Relaxed surfaces of TaCRe2 (I4/mmm)

Miller indices refer to the conventional cell with roughly a = 3.0 Å, c = 11.2 Å. A slab's termination, or an adsorbate's site, needn't be the most stable one. Unless it was free, the lattice is the bulk crystal's, which may come from another functional.

A (001) slab (3 C, 6 Re and 3 Ta atoms), relaxed in r2SCAN with the first 4 atoms held:
12
Lattice="3.0387 0 0 0 3.0387 0 0 0 29.9685" pbc="T T F"
Re 1.519 1.519 13.167
Re 0 0 14.721
C 0 0 16.802
Ta 1.519 1.519 16.802
Re 0 0 7.578
Re 1.519 1.519 8.926
C 1.519 1.519 11.064
Ta 0 0 11.161
Re 0 0 18.883
Re 1.519 1.519 20.455
Ta 0 0 22.309
C 1.519 1.519 22.63

A (110) slab (7 C, 14 Re and 7 Ta atoms), relaxed in r2SCAN:
28
Lattice="4.2974 0 0 -2.1487 5.7165 0 0 0 27.7923" pbc="T T F"
C 2.149 0 7.2
Ta 0 0 7.451
Re 2.149 2.158 7.64
Re 0 3.558 7.64
C 0 0 9.505
Ta 2.149 0 9.545
Re 0 2.083 9.711
Re 2.149 3.634 9.711
Ta 0 0 11.732
C 2.149 0 11.717
Re 2.149 2.072 11.784
Re 0 3.644 11.784
C 0 0 13.896
Ta 2.149 0 13.896
Re 0 2.08 13.896
Re 2.149 3.636 13.896
Re 2.149 2.072 16.008
Re 0 3.644 16.008
Ta 0 0 16.06
C 2.149 0 16.075
Re 0 2.083 18.082
Re 2.149 3.634 18.082
Ta 2.149 0 18.247
C 0 0 18.288
Re 2.149 2.158 20.153
Re 0 3.558 20.153
Ta 0 0 20.341
C 2.149 0 20.593

A (112) slab (14 C, 28 Re and 14 Ta atoms), relaxed in r2SCAN:
56
Lattice="4.2974 0 0 0 12.214 0 0 0 28.9792" pbc="T T F"
C 2.149 0.478 7.321
Ta 0 0.613 7.619
Re 2.149 2.174 8.506
Re 2.149 8.24 8.47
Re 0 3.318 8.972
Re 0 9.355 8.982
C 0 5.314 9.212
C 0 11.436 9.186
Ta 2.149 11.518 9.234
Ta 2.149 5.313 9.445
Re 0 7.146 10.162
Re 0 1.084 10.34
Re 2.149 8.68 10.821
Re 2.149 2.584 10.961
C 2.149 10.698 11.347
C 2.149 4.606 11.413
Ta 0 10.739 11.4
Ta 0 4.63 11.505
Re 2.149 0.366 12.238
Re 2.149 6.527 12.218
Re 0 7.963 12.72
Re 0 1.898 12.828
C 0 9.936 13.435
C 0 3.87 13.511
Ta 2.149 3.889 13.529
Ta 2.149 9.959 13.47
Re 0 5.822 14.231
Re 0 11.888 14.215
Re 2.149 7.207 14.749
Re 2.149 1.141 14.765
Ta 0 9.14 15.45
Ta 0 3.07 15.51
C 2.149 3.093 15.544
C 2.149 9.159 15.468
Re 2.149 11.131 16.152
Re 2.149 5.066 16.259
Re 0 0.449 16.742
Re 0 6.502 16.761
Ta 2.149 8.399 17.475
C 0 2.331 17.632
Ta 2.149 2.29 17.579
C 0 8.423 17.566
Re 0 10.445 18.018
Re 0 4.349 18.158
Re 2.149 11.945 18.639
Re 2.149 5.883 18.817
Ta 0 7.716 19.534
Ta 0 1.511 19.745
C 2.149 1.593 19.793
C 2.149 7.715 19.768
Re 2.149 3.674 19.997
Re 2.149 9.711 20.008
Re 0 4.789 20.509
Re 0 10.855 20.473
Ta 2.149 0.201 21.361
C 0 0.337 21.658
